Relaxed structures: Fm-3m NaF(100) on P-3m1 CaMg2Sb2(0001)

9 cells of NaF(100) on 5 of CaMg2Sb2(0001), with [001] along [11-20]; the film is strained by +2.3% and −1.5% in the plane and +0.1% along its normal. The learned potential PET-MAD placed the film on the substrate, for up to three pairs of terminations. DFT then relaxed up to 6 Å on each side of the interface, with the rest of the substrate held and the rest of the film rigid, and the same atoms of each slab alone.

The interface (15 Ca, 72 F, 30 Mg, 72 Na and 30 Sb atoms), relaxed in r2SCAN+rVV10:
219
Lattice="4.6518 0 0 -2.3259 20.1429 0 0 0 53.76" pbc="T T F"
Mg 2.323 1.347 7.409
Mg -0.003 5.376 7.409
Mg 2.323 9.405 7.409
Mg -0.003 13.433 7.409
Mg 2.323 17.462 7.409
Sb -0.001 2.689 8.004
Sb 2.325 6.717 8.004
Sb -0.001 10.746 8.004
Sb 2.325 14.774 8.004
Sb -0.001 18.803 8.004
Ca 0.004 0.002 9.96
Ca 2.33 4.031 9.96
Ca 0.004 8.059 9.96
Ca 2.33 12.088 9.96
Ca 0.004 16.116 9.96
Sb 2.326 1.343 11.787
Sb 0 5.371 11.787
Sb 2.326 9.4 11.787
Sb 0 13.429 11.787
Sb 2.326 17.457 11.787
Mg 0 2.686 12.714
Mg 2.326 6.714 12.714
Mg 0 10.743 12.714
Mg 2.326 14.771 12.714
Mg 0 18.8 12.714
Mg 2.326 1.343 14.692
Mg 0 5.371 14.692
Mg 2.326 9.4 14.692
Mg 0 13.429 14.692
Mg 2.326 17.457 14.692
Sb 0 2.686 15.62
Sb 2.326 6.714 15.62
Sb 0 10.743 15.62
Sb 2.326 14.771 15.62
Sb 0 18.8 15.62
Ca 0 0 17.472
Ca 2.326 4.029 17.472
Ca 0 8.057 17.472
Ca 2.326 12.086 17.472
Ca 0 16.114 17.472
Sb 2.326 1.343 19.325
Sb 0 5.371 19.325
Sb 2.326 9.4 19.325
Sb 0 13.429 19.325
Sb 2.326 17.457 19.325
Mg 0 2.686 20.252
Mg 2.326 6.714 20.252
Mg 0 10.743 20.252
Mg 2.326 14.771 20.252
Mg 0 18.8 20.252
Mg 2.326 1.343 22.23
Mg 0 5.371 22.23
Mg 2.326 9.4 22.23
Mg 0 13.429 22.23
Mg 2.326 17.457 22.23
Sb 2.326 6.712 23.128
Sb 0 18.788 23.132
Sb 0 2.694 23.196
Sb 0 10.758 23.164
Sb 2.326 14.764 23.169
Ca 0 8.051 24.939
Ca 2.326 20.082 24.936
Ca 2.326 4.124 24.97
Ca 0 16.035 25.027
Ca 2.326 12.134 25.114
Sb 2.326 9.373 26.722
Sb 2.326 17.489 26.74
Sb 2.326 1.241 26.947
Sb 0 5.42 26.952
Mg 0 2.67 27.136
Sb 0.001 13.354 27.23
Mg 2.326 6.801 27.707
Mg 0 18.659 27.711
Mg 0 10.44 27.781
Mg 2.327 14.928 27.772
F 2.327 7.008 29.743
F 0.002 9.646 29.686
F 2.328 15.679 29.736
F 0.001 18.301 29.714
Na 0.003 15.871 29.921
Na 0.001 6.918 30.026
Na 2.328 9.402 29.977
Na 2.328 18.269 30.009
Na 2.328 0.473 30.219
Na 2.328 4.696 30.21
F 0.002 0.301 30.412
Na 0.004 11.741 30.45
Na 0.002 2.55 30.452
F 2.328 2.592 30.548
F 0.002 4.781 30.501
F 2.329 11.493 30.535
Na 2.33 13.622 30.483
F 0.003 13.858 30.688
F 0.003 7.116 32.428
F 2.329 18.169 32.427
Na 2.329 7.036 32.547
F 2.329 9.238 32.489
Na 0.004 18.252 32.549
Na 0.003 0.314 32.608
F 2.329 0.294 32.625
Na 0.003 9.315 32.567
Na 2.33 15.968 32.578
F 0.004 16.065 32.557
F 0.003 2.556 32.733
Na 2.329 2.577 32.703
Na 0.003 4.807 32.654
F 2.329 4.857 32.652
F 0.004 11.512 32.714
Na 2.33 11.502 32.704
F 2.33 13.765 32.746
Na 0.004 13.799 32.788
F 0.004 0.309 34.919
Na 2.33 0.335 34.91
Na 0.004 2.566 34.949
F 0.004 4.834 34.933
Na 2.33 4.813 34.922
Na 0.004 7.052 34.88
F 2.329 7.061 34.877
F 0.004 9.277 34.884
Na 2.33 9.277 34.893
Na 0.005 16.021 34.907
F 2.33 16.009 34.899
F 0.004 18.238 34.883
Na 2.33 18.235 34.877
F 2.33 2.574 34.964
Na 0.004 11.521 34.956
F 2.33 11.507 34.954
F 0.004 13.776 34.989
Na 2.33 13.765 34.971
Na 0.004 0.337 37.212
F 2.33 0.337 37.212
F 0.004 2.575 37.212
Na 2.33 2.575 37.212
Na 0.004 4.814 37.212
F 2.33 4.814 37.212
F 0.004 7.052 37.212
Na 2.33 7.052 37.212
Na 0.004 9.29 37.212
F 2.33 9.29 37.212
F 0.004 11.528 37.212
Na 2.33 11.528 37.212
Na 0.004 13.766 37.212
F 2.33 13.766 37.212
F 0.004 16.004 37.212
Na 2.33 16.004 37.212
Na 0.004 18.242 37.212
F 2.33 18.242 37.212
F 0.004 0.337 39.488
Na 2.33 0.337 39.488
Na 0.004 2.575 39.488
F 2.33 2.575 39.488
F 0.004 4.814 39.488
Na 2.33 4.814 39.488
Na 0.004 7.052 39.488
F 2.33 7.052 39.488
F 0.004 9.29 39.488
Na 2.33 9.29 39.488
Na 0.004 11.528 39.488
F 2.33 11.528 39.488
F 0.004 13.766 39.488
Na 2.33 13.766 39.488
Na 0.004 16.004 39.488
F 2.33 16.004 39.488
F 0.004 18.242 39.488
Na 2.33 18.242 39.488
Na 0.004 0.337 41.764
F 2.33 0.337 41.764
F 0.004 2.575 41.764
Na 2.33 2.575 41.764
Na 0.004 4.814 41.764
F 2.33 4.814 41.764
F 0.004 7.052 41.764
Na 2.33 7.052 41.764
Na 0.004 9.29 41.764
F 2.33 9.29 41.764
F 0.004 11.528 41.764
Na 2.33 11.528 41.764
Na 0.004 13.766 41.764
F 2.33 13.766 41.764
F 0.004 16.004 41.764
Na 2.33 16.004 41.764
Na 0.004 18.242 41.764
F 2.33 18.242 41.764
F 0.009 0.341 44.05
Na 2.337 0.34 44.056
Na 0.011 2.578 44.056
F 2.335 2.579 44.05
F 0.009 4.818 44.05
Na 2.337 4.816 44.056
Na 0.011 7.055 44.056
F 2.335 7.056 44.05
F 0.009 9.294 44.05
Na 2.337 9.293 44.056
Na 0.011 11.531 44.056
F 2.335 11.532 44.05
F 0.009 13.77 44.05
Na 2.337 13.769 44.056
Na 0.011 16.007 44.056
F 2.335 16.008 44.05
F 0.009 18.246 44.05
Na 2.337 18.245 44.056
Na 0.004 0.336 46.329
Na 2.33 2.574 46.329
Na 0.004 4.812 46.329
Na 2.33 7.05 46.329
Na 0.004 9.288 46.329
Na 2.33 11.526 46.329
Na 0.004 13.764 46.329
Na 2.33 16.003 46.329
Na 0.004 18.241 46.329
F 2.33 0.337 46.363
F 0.004 2.575 46.363
F 2.33 4.813 46.363
F 0.004 7.051 46.363
F 2.33 9.289 46.363
F 0.004 11.527 46.363
F 2.33 13.765 46.363
F 0.004 16.004 46.363
F 2.33 18.242 46.363

The strained slab of Fm-3m NaF(100) alone (72 F and 72 Na atoms), relaxed in r2SCAN+rVV10:
144
Lattice="4.6518 0 0 -2.3259 20.1429 0 0 0 30.24" pbc="T T F"
F 0.007 0.327 7.116
Na 2.332 0.327 7.132
Na 0.006 2.566 7.135
F 2.333 2.565 7.118
F 0.007 4.803 7.117
Na 2.333 4.803 7.132
Na 0.007 7.041 7.134
F 2.333 7.041 7.117
F 0.007 9.28 7.115
Na 2.333 9.279 7.132
Na 0.007 11.518 7.136
F 2.333 11.517 7.119
F 0.007 13.756 7.119
Na 2.332 13.754 7.137
Na 0.006 15.995 7.129
F 2.332 15.994 7.115
F 0.007 18.232 7.116
Na 2.332 18.232 7.134
Na 0.007 0.328 9.41
F 2.333 0.328 9.414
F 0.007 2.566 9.416
Na 2.332 2.566 9.413
Na 0.007 4.804 9.411
F 2.333 4.804 9.415
F 0.007 7.042 9.414
Na 2.332 7.042 9.41
Na 0.007 9.28 9.409
F 2.333 9.28 9.414
F 0.007 11.518 9.416
Na 2.333 11.518 9.413
Na 0.007 13.757 9.413
F 2.333 13.757 9.416
F 0.007 15.995 9.413
Na 2.332 15.995 9.408
Na 0.007 18.233 9.41
F 2.333 18.233 9.414
F 0.007 0.329 11.702
Na 2.333 0.328 11.702
Na 0.007 2.567 11.704
F 2.333 2.567 11.703
F 0.007 4.805 11.702
Na 2.333 4.805 11.703
Na 0.007 7.043 11.702
F 2.333 7.043 11.702
F 0.007 9.281 11.702
Na 2.333 9.281 11.702
Na 0.007 11.519 11.704
F 2.333 11.519 11.703
F 0.007 13.758 11.703
Na 2.332 13.758 11.704
Na 0.007 15.995 11.701
F 2.333 15.995 11.701
F 0.007 18.233 11.702
Na 2.333 18.233 11.702
Na 0.008 0.329 13.99
F 2.334 0.329 13.99
F 0.008 2.567 13.99
Na 2.334 2.567 13.99
Na 0.008 4.806 13.99
F 2.334 4.806 13.99
F 0.008 7.044 13.99
Na 2.334 7.044 13.99
Na 0.008 9.282 13.99
F 2.334 9.282 13.99
F 0.008 11.52 13.99
Na 2.334 11.52 13.99
Na 0.008 13.758 13.99
F 2.334 13.758 13.99
F 0.008 15.996 13.99
Na 2.334 15.996 13.99
Na 0.008 18.234 13.99
F 2.334 18.234 13.99
F 0.008 0.329 16.266
Na 2.334 0.329 16.266
Na 0.008 2.567 16.266
F 2.334 2.567 16.266
F 0.008 4.806 16.266
Na 2.334 4.806 16.266
Na 0.008 7.044 16.266
F 2.334 7.044 16.266
F 0.008 9.282 16.266
Na 2.334 9.282 16.266
Na 0.008 11.52 16.266
F 2.334 11.52 16.266
F 0.008 13.758 16.266
Na 2.334 13.758 16.266
Na 0.008 15.996 16.266
F 2.334 15.996 16.266
F 0.008 18.234 16.266
Na 2.334 18.234 16.266
Na 0.008 0.329 18.542
F 2.334 0.329 18.542
F 0.008 2.567 18.542
Na 2.334 2.567 18.542
Na 0.008 4.806 18.542
F 2.334 4.806 18.542
F 0.008 7.044 18.542
Na 2.334 7.044 18.542
Na 0.008 9.282 18.542
F 2.334 9.282 18.542
F 0.008 11.52 18.542
Na 2.334 11.52 18.542
Na 0.008 13.758 18.542
F 2.334 13.758 18.542
F 0.008 15.996 18.542
Na 2.334 15.996 18.542
Na 0.008 18.234 18.542
F 2.334 18.234 18.542
F 0.013 0.333 20.828
Na 2.34 0.332 20.834
Na 0.014 2.57 20.834
F 2.339 2.571 20.828
F 0.013 4.81 20.828
Na 2.34 4.808 20.834
Na 0.014 7.046 20.834
F 2.339 7.048 20.828
F 0.013 9.286 20.828
Na 2.34 9.285 20.834
Na 0.014 11.523 20.834
F 2.339 11.524 20.828
F 0.013 13.762 20.828
Na 2.34 13.761 20.834
Na 0.014 15.999 20.834
F 2.339 16 20.828
F 0.013 18.238 20.828
Na 2.34 18.237 20.834
Na 0.008 0.328 23.107
F 2.334 0.329 23.141
F 0.008 2.567 23.141
Na 2.333 2.566 23.107
Na 0.008 4.804 23.107
F 2.334 4.805 23.141
F 0.008 7.043 23.141
Na 2.333 7.042 23.107
Na 0.008 9.28 23.107
F 2.334 9.281 23.141
F 0.008 11.519 23.141
Na 2.333 11.518 23.107
Na 0.007 13.756 23.107
F 2.334 13.757 23.141
F 0.008 15.995 23.141
Na 2.333 15.995 23.107
Na 0.007 18.233 23.107
F 2.334 18.234 23.141
